Relaxed structures from a DFT study of Ga on Ir's site at the 1/2⟨110⟩ edge dislocation in Ir (Fm-3m)

They can include metastable forms and reference structures, such as a clean host or a free molecule. Learned potentials proposed many of the starting structures, and made any amorphous part.

The defect in the dipole's cell (GaIr743), relaxed in PBEsol with the first 502 atoms held:
744
Lattice="42.242 0 0 0.0701 26.5451 2.3458 0 0 9.383" pbc="T T T"
Ir 19.674 1.133 0.743
Ir 16.853 1.278 0.72
Ir 14.026 1.4 0.69
Ir 28.224 7.383 0.734
Ir 30.926 7.353 0.733
Ir 33.63 7.372 0.733
Ir 36.332 7.435 0.734
Ir 25.526 7.457 0.736
Ir 39.026 7.532 0.736
Ir 22.84 7.565 0.741
Ir 41.702 7.654 0.747
Ir 30.897 0.72 0.81
Ir 33.708 0.748 0.805
Ir 28.086 0.762 0.802
Ir 36.507 0.834 0.788
Ir 25.286 0.861 0.784
Ir 22.484 0.992 0.763
Ir 39.303 0.955 0.769
Ir 42.103 1.085 0.75
Ir 20.177 7.7 0.76
Ir 2.107 7.796 0.775
Ir 17.555 7.863 0.803
Ir 4.707 7.96 0.83
Ir 7.276 8.044 0.896
Ir 9.841 8.022 0.949
Ir 12.414 8.031 0.931
Ir 14.977 8.009 0.867
Ir 6.8 3.602 1.431
Ir 9.733 3.622 1.377
Ir 12.665 3.618 1.392
Ir 26.747 3.003 1.547
Ir 23.969 3.109 1.533
Ir 37.836 3.08 1.538
Ir 21.181 3.238 1.515
Ir 40.616 3.198 1.523
Ir 1.162 3.329 1.503
Ir 18.383 3.382 1.49
Ir 3.962 3.468 1.474
Ir 15.565 3.534 1.456
Ir 26.924 9.634 1.507
Ir 29.598 9.582 1.502
Ir 32.273 9.576 1.502
Ir 34.949 9.616 1.505
Ir 24.257 9.728 1.515
Ir 37.622 9.698 1.511
Ir 40.283 9.813 1.522
Ir 0.686 9.95 1.541
Ir 21.604 9.854 1.529
Ir 32.251 16.246 1.454
Ir 27.051 16.293 1.478
Ir 29.657 16.252 1.456
Ir 34.857 16.272 1.474
Ir 24.436 16.409 1.514
Ir 37.472 16.372 1.509
Ir 21.813 16.566 1.547
Ir 29.52 2.937 1.554
Ir 32.292 2.931 1.555
Ir 35.063 2.984 1.55
Ir 18.97 10.005 1.554
Ir 13.737 10.248 1.623
Ir 16.351 10.158 1.589
Ir 19.172 16.71 1.567
Ir 8.284 5.759 2.011
Ir 11.192 5.761 1.983
Ir 14.15 5.728 2.069
Ir 30.959 18.503 2.138
Ir 17.116 5.632 2.23
Ir 5.264 5.703 2.182
Ir 25.824 18.547 2.247
Ir 28.391 18.484 2.179
Ir 33.528 18.474 2.174
Ir 36.094 18.517 2.24
Ir 30.916 5.138 2.314
Ir 25.435 5.249 2.306
Ir 28.178 5.171 2.312
Ir 33.652 5.159 2.313
Ir 36.393 5.227 2.308
Ir 39.138 5.327 2.3
Ir 22.684 5.359 2.296
Ir 41.892 5.447 2.288
Ir 19.923 5.49 2.277
Ir 2.424 5.579 2.26
Ir 28.289 11.823 2.272
Ir 30.942 11.795 2.265
Ir 33.597 11.81 2.27
Ir 25.635 11.898 2.285
Ir 36.253 11.873 2.282
Ir 22.99 12.017 2.301
Ir 38.904 11.98 2.296
Ir 20.355 12.164 2.323
Ir 23.235 18.714 2.306
Ir 20.597 18.867 2.339
Ir 21.048 25.434 2.341
Ir 18.241 25.573 2.321
Ir 17.726 12.317 2.352
Ir 29.523 25.076 2.418
Ir 32.396 25.071 2.42
Ir 35.229 25.132 2.395
Ir 26.69 25.154 2.39
Ir 23.864 25.29 2.364
Ir 38.052 25.254 2.368
Ir 29.635 14.025 3.025
Ir 32.262 14.019 3.023
Ir 27.004 14.073 3.048
Ir 34.894 14.053 3.044
Ir 26.686 0.806 3.139
Ir 35.109 0.785 3.143
Ir 23.885 0.924 3.119
Ir 37.904 0.892 3.124
Ir 40.702 1.019 3.105
Ir 21.08 1.062 3.099
Ir 18.266 1.205 3.077
Ir 15.44 1.345 3.052
Ir 26.874 7.415 3.08
Ir 29.575 7.362 3.079
Ir 32.278 7.357 3.079
Ir 34.981 7.399 3.079
Ir 24.181 7.507 3.083
Ir 37.68 7.48 3.08
Ir 21.505 7.63 3.094
Ir 40.367 7.59 3.086
Ir 0.788 7.722 3.104
Ir 18.86 7.777 3.123
Ir 3.413 7.877 3.145
Ir 37.529 14.145 3.074
Ir 24.372 14.179 3.08
Ir 21.742 14.33 3.109
Ir 19.109 14.479 3.132
Ir 19.435 21.139 3.143
Ir 29.49 0.733 3.153
Ir 32.305 0.725 3.155
Ir 16.264 7.949 3.179
Ir 5.994 8.019 3.209
Ir 13.695 8.034 3.247
Ir 36.879 20.834 3.233
Ir 25.017 20.865 3.222
Ir 22.2 21.005 3.166
Ir 8.557 8.041 3.273
Ir 11.129 8.018 3.297
Ir 28.017 20.781 3.396
Ir 33.872 20.767 3.407
Ir 30.95 20.757 3.455
Ir 8.262 3.624 3.741
Ir 11.193 3.619 3.722
Ir 19.783 3.308 3.849
Ir 2.56 3.398 3.836
Ir 5.374 3.54 3.803
Ir 16.979 3.456 3.82
Ir 14.134 3.597 3.773
Ir 28.261 9.602 3.85
Ir 30.936 9.573 3.847
Ir 33.611 9.59 3.849
Ir 30.954 16.247 3.798
Ir 25.744 16.341 3.842
Ir 28.356 16.264 3.81
Ir 33.552 16.252 3.807
Ir 36.164 16.313 3.837
Ir 30.906 2.926 3.9
Ir 28.134 2.964 3.897
Ir 33.677 2.951 3.899
Ir 36.449 3.028 3.89
Ir 25.36 3.052 3.886
Ir 39.225 3.137 3.877
Ir 22.576 3.172 3.871
Ir 42.009 3.262 3.859
Ir 25.59 9.676 3.856
Ir 36.286 9.652 3.853
Ir 22.928 9.787 3.867
Ir 38.954 9.752 3.861
Ir 20.285 9.927 3.886
Ir 41.608 9.879 3.876
Ir 17.659 10.085 3.916
Ir 38.783 16.446 3.872
Ir 23.126 16.487 3.878
Ir 20.495 16.641 3.904
Ir 17.845 16.773 3.92
Ir 20.944 23.258 3.926
Ir 18.154 23.39 3.906
Ir 15.043 10.213 3.953
Ir 35.338 22.936 3.996
Ir 26.57 22.961 3.989
Ir 23.743 23.113 3.952
Ir 38.165 23.075 3.957
Ir 29.488 22.9 4.053
Ir 32.415 22.896 4.056
Ir 9.744 5.763 4.33
Ir 6.777 5.737 4.43
Ir 12.648 5.752 4.35
Ir 15.676 5.691 4.517
Ir 29.673 18.494 4.498
Ir 32.246 18.492 4.493
Ir 24.061 5.301 4.647
Ir 37.765 5.274 4.65
Ir 21.305 5.423 4.634
Ir 40.514 5.385 4.641
Ir 1.031 5.513 4.623
Ir 3.833 5.646 4.58
Ir 18.526 5.561 4.604
Ir 29.616 11.803 4.613
Ir 32.269 11.797 4.612
Ir 34.925 11.836 4.621
Ir 26.962 11.855 4.624
Ir 37.58 11.921 4.634
Ir 24.311 11.953 4.638
Ir 27.109 18.498 4.558
Ir 34.81 18.48 4.551
Ir 24.535 18.626 4.624
Ir 37.382 18.587 4.618
Ir 29.547 5.148 4.66
Ir 32.284 5.142 4.66
Ir 26.807 5.205 4.655
Ir 35.022 5.188 4.657
Ir 40.225 12.045 4.651
Ir 21.671 12.089 4.657
Ir 19.04 12.241 4.683
Ir 16.41 12.382 4.713
Ir 21.922 18.794 4.672
Ir 19.265 18.933 4.693
Ir 25.277 25.217 4.721
Ir 36.641 25.188 4.726
Ir 39.46 25.323 4.703
Ir 22.454 25.363 4.698
Ir 19.644 25.504 4.677
Ir 16.84 25.638 4.656
Ir 28.104 25.104 4.752
Ir 30.959 25.069 4.769
Ir 33.817 25.09 4.755
Ir 19.675 1.132 5.434
Ir 42.103 1.085 5.442
Ir 16.853 1.279 5.411
Ir 14.027 1.4 5.381
Ir 28.224 7.383 5.425
Ir 30.926 7.353 5.424
Ir 33.63 7.372 5.425
Ir 36.332 7.435 5.425
Ir 25.526 7.457 5.427
Ir 39.026 7.532 5.428
Ir 22.84 7.565 5.433
Ir 41.702 7.653 5.439
Ir 28.32 14.043 5.38
Ir 30.949 14.017 5.367
Ir 33.577 14.03 5.377
Ir 25.687 14.118 5.41
Ir 36.212 14.091 5.404
Ir 38.845 14.211 5.434
Ir 23.057 14.252 5.441
Ir 30.897 0.719 5.501
Ir 33.708 0.748 5.496
Ir 28.086 0.762 5.494
Ir 36.507 0.834 5.479
Ir 25.286 0.861 5.475
Ir 22.484 0.992 5.455
Ir 39.303 0.955 5.46
Ir 20.177 7.7 5.451
Ir 2.107 7.796 5.467
Ir 17.555 7.863 5.494
Ir 4.706 7.96 5.521
Ir 20.427 14.406 5.467
Ir 17.789 14.546 5.487
Ir 23.603 20.935 5.532
Ir 38.296 20.897 5.538
Ir 20.814 21.075 5.497
Ir 18.057 21.2 5.483
Ir 7.276 8.044 5.588
Ir 9.841 8.022 5.641
Ir 12.414 8.031 5.622
Ir 14.977 8.009 5.559
Ir 26.485 20.814 5.643
Ir 35.393 20.793 5.664
Ir 29.5 20.763 5.789
Ir 32.4 20.757 5.793
Ir 15.564 3.534 6.148
Ir 6.8 3.602 6.122
Ir 9.733 3.622 6.068
Ir 12.665 3.618 6.084
Ir 32.252 16.246 6.146
Ir 29.657 16.252 6.147
Ir 29.52 2.937 6.245
Ir 32.292 2.931 6.246
Ir 26.747 3.003 6.238
Ir 35.063 2.984 6.241
Ir 23.969 3.109 6.225
Ir 37.836 3.08 6.229
Ir 21.181 3.238 6.207
Ir 40.616 3.198 6.214
Ir 1.162 3.329 6.194
Ir 18.384 3.381 6.181
Ir 3.962 3.468 6.166
Ir 26.924 9.634 6.198
Ir 29.598 9.582 6.194
Ir 32.273 9.576 6.193
Ir 34.949 9.616 6.197
Ir 24.257 9.728 6.206
Ir 37.622 9.698 6.203
Ir 40.283 9.813 6.213
Ir 0.686 9.95 6.232
Ir 21.604 9.854 6.221
Ir 18.97 10.005 6.245
Ir 27.051 16.293 6.17
Ir 34.857 16.272 6.165
Ir 24.436 16.409 6.206
Ir 37.472 16.372 6.201
Ir 21.813 16.566 6.238
Ir 13.737 10.248 6.314
Ir 16.351 10.158 6.28
Ir 19.172 16.71 6.259
Ir 25.15 23.037 6.315
Ir 36.757 23.004 6.319
Ir 22.343 23.187 6.283
Ir 19.548 23.326 6.261
Ir 28.011 22.911 6.367
Ir 30.954 22.9 6.408
Ir 33.889 22.899 6.375
Ir 8.284 5.759 6.702
Ir 11.192 5.761 6.675
Ir 14.15 5.728 6.76
Ir 30.959 18.503 6.829
Ir 17.116 5.632 6.922
Ir 5.264 5.703 6.873
Ir 25.824 18.547 6.938
Ir 28.391 18.484 6.871
Ir 33.528 18.475 6.865
Ir 36.094 18.518 6.931
Ir 30.916 5.138 7.006
Ir 25.435 5.249 6.998
Ir 28.178 5.17 7.004
Ir 33.652 5.159 7.005
Ir 36.393 5.227 7
Ir 39.138 5.327 6.992
Ir 22.684 5.359 6.987
Ir 41.892 5.447 6.98
Ir 19.923 5.49 6.968
Ir 2.424 5.579 6.952
Ir 28.289 11.823 6.963
Ir 30.942 11.795 6.957
Ir 33.597 11.81 6.962
Ir 25.635 11.898 6.976
Ir 36.253 11.873 6.973
Ir 22.99 12.017 6.993
Ir 38.904 11.98 6.988
Ir 20.355 12.164 7.015
Ir 17.726 12.317 7.043
Ir 23.235 18.714 6.997
Ir 20.597 18.867 7.031
Ir 21.048 25.434 7.033
Ir 18.241 25.573 7.013
Ir 29.523 25.076 7.109
Ir 32.396 25.071 7.111
Ir 35.229 25.132 7.087
Ir 26.691 25.154 7.082
Ir 23.864 25.29 7.055
Ir 38.052 25.254 7.06
Ir 15.44 1.345 7.743
Ir 29.635 14.025 7.717
Ir 32.262 14.019 7.715
Ir 27.004 14.073 7.74
Ir 34.894 14.053 7.735
Ir 29.49 0.733 7.845
Ir 32.305 0.726 7.846
Ir 26.686 0.806 7.831
Ir 35.109 0.785 7.834
Ir 23.885 0.924 7.811
Ir 37.904 0.892 7.816
Ir 40.702 1.019 7.797
Ir 21.08 1.062 7.791
Ir 18.266 1.205 7.769
Ir 26.874 7.415 7.772
Ir 29.575 7.362 7.77
Ir 32.278 7.357 7.77
Ir 34.981 7.399 7.771
Ir 24.181 7.507 7.775
Ir 37.68 7.48 7.772
Ir 21.505 7.63 7.786
Ir 40.367 7.59 7.777
Ir 0.788 7.722 7.796
Ir 18.86 7.777 7.815
Ir 3.413 7.877 7.837
Ir 37.529 14.145 7.766
Ir 24.372 14.179 7.771
Ir 21.742 14.33 7.801
Ir 19.109 14.479 7.824
Ir 19.435 21.139 7.835
Ir 16.264 7.949 7.87
Ir 5.994 8.019 7.9
Ir 13.695 8.034 7.938
Ir 36.879 20.834 7.925
Ir 25.017 20.865 7.913
Ir 22.2 21.005 7.857
Ir 8.558 8.041 7.964
Ir 11.129 8.018 7.988
Ir 28.017 20.781 8.088
Ir 30.95 20.757 8.147
Ir 33.872 20.767 8.099
Ir 8.262 3.625 8.433
Ir 11.194 3.619 8.413
Ir 19.783 3.308 8.541
Ir 2.56 3.398 8.527
Ir 5.374 3.54 8.494
Ir 16.979 3.456 8.511
Ir 14.134 3.597 8.465
Ir 28.261 9.602 8.542
Ir 30.935 9.573 8.539
Ir 33.611 9.59 8.54
Ir 25.59 9.676 8.547
Ir 36.286 9.652 8.545
Ir 30.954 16.247 8.49
Ir 25.744 16.341 8.533
Ir 28.356 16.264 8.501
Ir 33.552 16.252 8.499
Ir 36.164 16.312 8.528
Ir 30.906 2.926 8.592
Ir 28.134 2.964 8.589
Ir 33.677 2.951 8.591
Ir 36.449 3.028 8.582
Ir 25.359 3.052 8.578
Ir 39.225 3.137 8.568
Ir 22.576 3.172 8.562
Ir 42.009 3.262 8.551
Ir 22.928 9.787 8.558
Ir 38.954 9.752 8.553
Ir 20.285 9.927 8.577
Ir 41.608 9.879 8.567
Ir 17.659 10.085 8.608
Ir 15.043 10.213 8.644
Ir 38.783 16.446 8.564
Ir 23.126 16.487 8.569
Ir 20.495 16.641 8.596
Ir 17.845 16.773 8.612
Ir 23.743 23.113 8.644
Ir 38.165 23.075 8.649
Ir 20.944 23.258 8.617
Ir 18.154 23.39 8.598
Ir 29.487 22.9 8.744
Ir 32.415 22.896 8.747
Ir 35.338 22.936 8.687
Ir 26.57 22.961 8.68
Ir 9.744 5.764 9.022
Ir 12.648 5.752 9.041
Ir 6.776 5.737 9.122
Ir 15.676 5.691 9.209
Ir 27.109 18.498 9.25
Ir 29.673 18.494 9.189
Ir 32.246 18.492 9.185
Ir 34.81 18.48 9.243
Ir 26.807 5.205 9.347
Ir 35.022 5.188 9.348
Ir 24.061 5.301 9.339
Ir 37.765 5.274 9.342
Ir 21.305 5.423 9.326
Ir 40.515 5.385 9.332
Ir 1.031 5.513 9.315
Ir 3.833 5.646 9.271
Ir 18.526 5.561 9.295
Ir 29.616 11.803 9.304
Ir 32.269 11.797 9.303
Ir 34.925 11.836 9.313
Ir 26.962 11.855 9.315
Ir 37.58 11.921 9.326
Ir 24.311 11.953 9.33
Ir 40.225 12.045 9.342
Ir 21.671 12.089 9.349
Ir 24.535 18.626 9.316
Ir 37.382 18.586 9.31
Ir 16.84 25.638 9.348
Ir 29.547 5.148 9.351
Ir 32.284 5.142 9.352
Ir 19.04 12.241 9.374
Ir 16.41 12.382 9.404
Ir 21.922 18.794 9.363
Ir 19.265 18.933 9.385
Ir 28.104 25.105 9.444
Ir 33.817 25.09 9.447
Ir 25.277 25.217 9.413
Ir 36.641 25.188 9.417
Ir 39.46 25.323 9.395
Ir 22.454 25.363 9.389
Ir 19.644 25.504 9.369
Ir 30.959 25.069 9.461
Ir 28.32 14.043 10.071
Ir 30.949 14.017 10.059
Ir 33.577 14.03 10.068
Ir 25.687 14.118 10.101
Ir 36.212 14.091 10.096
Ir 38.845 14.211 10.126
Ir 23.057 14.252 10.132
Ir 20.427 14.406 10.159
Ir 17.789 14.546 10.179
Ir 23.603 20.935 10.224
Ir 38.296 20.897 10.23
Ir 20.814 21.075 10.189
Ir 18.057 21.2 10.175
Ir 26.485 20.814 10.335
Ir 35.392 20.793 10.356
Ir 29.5 20.763 10.481
Ir 32.401 20.757 10.484
Ir 25.15 23.037 11.006
Ir 36.757 23.004 11.011
Ir 22.343 23.187 10.975
Ir 19.548 23.326 10.952
Ir 28.011 22.911 11.059
Ir 30.954 22.9 11.099
Ir 33.889 22.899 11.067
Ir 2.667 1.22 0.731
Ir 5.489 1.353 0.707
Ir 8.314 1.44 0.678
Ir 11.182 1.45 0.669
Ir 40.095 16.521 1.542
Ir 3.313 10.1 1.57
Ir 5.931 10.223 1.606
Ir 8.54 10.27 1.632
Ir 11.137 10.271 1.637
Ir 0.491 16.662 1.563
Ir 3.148 16.787 1.576
Ir 16.514 16.828 1.58
Ir 5.814 16.872 1.585
Ir 8.493 16.933 1.59
Ir 11.168 16.947 1.588
Ir 13.844 16.907 1.585
Ir 41.544 12.115 2.315
Ir 1.936 12.26 2.339
Ir 38.682 18.671 2.3
Ir 41.321 18.821 2.337
Ir 40.864 25.39 2.347
Ir 1.423 25.523 2.328
Ir 4.221 25.651 2.308
Ir 7.017 25.748 2.29
Ir 15.44 25.696 2.3
Ir 9.824 25.802 2.28
Ir 12.639 25.779 2.284
Ir 4.569 12.392 2.369
Ir 15.094 12.433 2.384
Ir 7.204 12.478 2.398
Ir 9.835 12.5 2.416
Ir 12.462 12.49 2.41
Ir 1.736 18.95 2.352
Ir 17.923 18.994 2.352
Ir 4.425 19.054 2.356
Ga 7.129 19.14 2.358
Ir 15.226 19.092 2.356
Ir 9.837 19.167 2.358
Ir 12.538 19.152 2.358
Ir 6.9 1.404 3.037
Ir 12.609 1.435 3.022
Ir 9.744 1.451 3.015
Ir 1.265 1.151 3.086
Ir 4.076 1.289 3.065
Ir 40.161 14.284 3.102
Ir 0.554 14.43 3.126
Ir 3.197 14.562 3.143
Ir 16.465 14.605 3.149
Ir 0.224 21.095 3.147
Ir 2.981 21.21 3.136
Ir 5.722 21.311 3.127
Ir 13.939 21.341 3.126
Ir 16.682 21.254 3.132
Ir 8.469 21.378 3.124
Ir 11.2 21.38 3.123
Ir 5.849 14.659 3.158
Ir 8.504 14.715 3.168
Ir 11.157 14.725 3.17
Ir 13.812 14.688 3.163
Ir 39.701 20.964 3.169
Ir 2.001 10.024 3.9
Ir 4.623 10.17 3.934
Ir 41.413 16.594 3.9
Ir 1.82 16.731 3.916
Ir 4.488 16.843 3.923
Ir 7.155 16.906 3.937
Ir 12.505 16.935 3.932
Ir 15.179 16.873 3.929
Ir 9.825 16.951 3.931
Ir 40.962 23.214 3.931
Ir 1.504 23.343 3.911
Ir 4.281 23.463 3.898
Ir 7.058 23.549 3.882
Ir 15.375 23.502 3.892
Ir 9.836 23.6 3.883
Ir 12.605 23.576 3.883
Ir 7.238 10.256 3.967
Ir 9.84 10.274 3.983
Ir 12.435 10.265 3.979
Ir 5.62 25.706 4.646
Ir 14.041 25.746 4.637
Ir 8.418 25.784 4.63
Ir 11.226 25.792 4.625
Ir 0.62 12.188 4.672
Ir 3.252 12.332 4.699
Ir 5.886 12.44 4.729
Ir 13.777 12.469 4.744
Ir 39.99 18.75 4.668
Ir 0.399 18.889 4.695
Ir 3.086 19.008 4.707
Ir 16.582 19.046 4.7
Ir 5.777 19.097 4.705
Ir 13.888 19.127 4.705
Ir 8.481 19.154 4.705
Ir 11.178 19.167 4.71
Ir 42.265 25.458 4.683
Ir 2.829 25.581 4.662
Ir 8.521 12.492 4.755
Ir 11.148 12.502 4.76
Ir 2.668 1.22 5.422
Ir 5.489 1.353 5.398
Ir 8.314 1.44 5.368
Ir 11.181 1.449 5.361
Ir 41.478 14.357 5.46
Ir 1.874 14.498 5.481
Ir 4.523 14.618 5.496
Ir 7.176 14.687 5.515
Ir 9.83 14.726 5.517
Ir 12.486 14.712 5.514
Ir 15.14 14.652 5.502
Ir 41.088 21.03 5.501
Ir 1.605 21.155 5.484
Ir 4.351 21.264 5.473
Ir 7.095 21.337 5.464
Ir 15.311 21.301 5.474
Ir 9.834 21.382 5.464
Ir 12.568 21.366 5.467
Ir 40.095 16.521 6.233
Ir 16.764 23.45 6.244
Ir 5.672 23.507 6.231
Ir 13.989 23.544 6.232
Ir 8.445 23.577 6.223
Ir 11.218 23.593 6.23
Ir 3.313 10.1 6.262
Ir 5.931 10.223 6.298
Ir 8.541 10.27 6.324
Ir 11.136 10.272 6.329
Ir 0.492 16.664 6.255
Ir 3.149 16.787 6.267
Ir 16.514 16.827 6.271
Ir 5.819 16.883 6.279
Ir 8.492 16.938 6.283
Ir 11.169 16.945 6.279
Ir 13.844 16.908 6.277
Ir 39.565 23.145 6.288
Ir 0.115 23.28 6.266
Ir 2.895 23.403 6.252
Ir 41.544 12.115 7.006
Ir 1.936 12.26 7.031
Ir 38.679 18.672 6.992
Ir 41.311 18.822 7.029
Ir 1.734 18.95 7.044
Ir 17.926 18.994 7.044
Ir 4.421 19.056 7.048
Ir 7.128 19.131 7.049
Ir 15.236 19.092 7.048
Ir 9.839 19.167 7.05
Ir 12.54 19.152 7.049
Ir 40.864 25.39 7.039
Ir 1.424 25.523 7.02
Ir 4.22 25.649 7.001
Ir 7.017 25.743 6.987
Ir 15.441 25.696 6.992
Ir 9.825 25.8 6.973
Ir 12.639 25.779 6.976
Ir 4.568 12.394 7.059
Ir 15.094 12.433 7.075
Ir 7.204 12.482 7.085
Ir 9.835 12.502 7.106
Ir 12.462 12.49 7.101
Ir 6.901 1.406 7.728
Ir 12.611 1.437 7.714
Ir 9.741 1.452 7.706
Ir 1.263 1.153 7.778
Ir 4.078 1.289 7.756
Ir 40.161 14.284 7.793
Ir 0.553 14.429 7.816
Ir 3.195 14.561 7.833
Ir 16.466 14.604 7.84
Ir 0.226 21.094 7.838
Ir 2.979 21.212 7.829
Ir 5.725 21.305 7.815
Ir 13.938 21.339 7.817
Ir 16.683 21.254 7.824
Ir 8.462 21.366 7.811
Ir 11.2 21.381 7.816
Ir 5.847 14.662 7.854
Ir 8.506 14.716 7.864
Ir 11.16 14.724 7.86
Ir 13.813 14.687 7.854
Ir 39.7 20.964 7.862
Ir 2.002 10.026 8.592
Ir 4.622 10.17 8.625
Ir 41.412 16.594 8.591
Ir 1.819 16.729 8.61
Ir 4.481 16.836 8.622
Ir 7.156 16.92 8.63
Ir 9.833 16.945 8.63
Ir 12.506 16.933 8.626
Ir 15.18 16.873 8.62
Ir 40.962 23.214 8.622
Ir 1.507 23.342 8.603
Ir 4.288 23.458 8.588
Ir 15.375 23.502 8.583
Ir 7.059 23.555 8.571
Ir 9.828 23.592 8.573
Ir 12.602 23.575 8.575
Ir 7.238 10.258 8.656
Ir 9.84 10.274 8.675
Ir 12.434 10.267 8.67
Ir 5.617 25.706 9.337
Ir 14.04 25.745 9.328
Ir 8.42 25.784 9.321
Ir 11.232 25.798 9.319
Ir 0.62 12.187 9.363
Ir 3.255 12.338 9.392
Ir 5.887 12.44 9.42
Ir 8.519 12.491 9.446
Ir 13.777 12.468 9.436
Ir 39.99 18.75 9.359
Ir 0.399 18.889 9.381
Ir 3.086 19.005 9.387
Ir 16.582 19.047 9.392
Ir 5.776 19.097 9.393
Ir 13.888 19.127 9.392
Ir 8.481 19.155 9.392
Ir 11.178 19.164 9.389
Ir 42.266 25.457 9.375
Ir 2.823 25.586 9.357
Ir 11.146 12.508 9.454
Ir 41.477 14.357 10.151
Ir 1.871 14.497 10.172
Ir 4.517 14.609 10.186
Ir 7.177 14.694 10.203
Ir 9.834 14.719 10.208
Ir 12.488 14.712 10.205
Ir 15.14 14.652 10.193
Ir 41.089 21.03 10.192
Ir 1.605 21.153 10.179
Ir 4.36 21.258 10.172
Ir 15.31 21.301 10.165
Ir 7.096 21.353 10.155
Ir 9.825 21.376 10.163
Ir 12.567 21.364 10.163
Ir 2.899 23.402 10.941
Ir 16.764 23.45 10.936
Ir 5.675 23.509 10.928
Ir 13.988 23.544 10.923
Ir 8.443 23.58 10.919
Ir 11.213 23.591 10.92
Ir 39.565 23.145 10.979
Ir 0.115 23.279 10.957
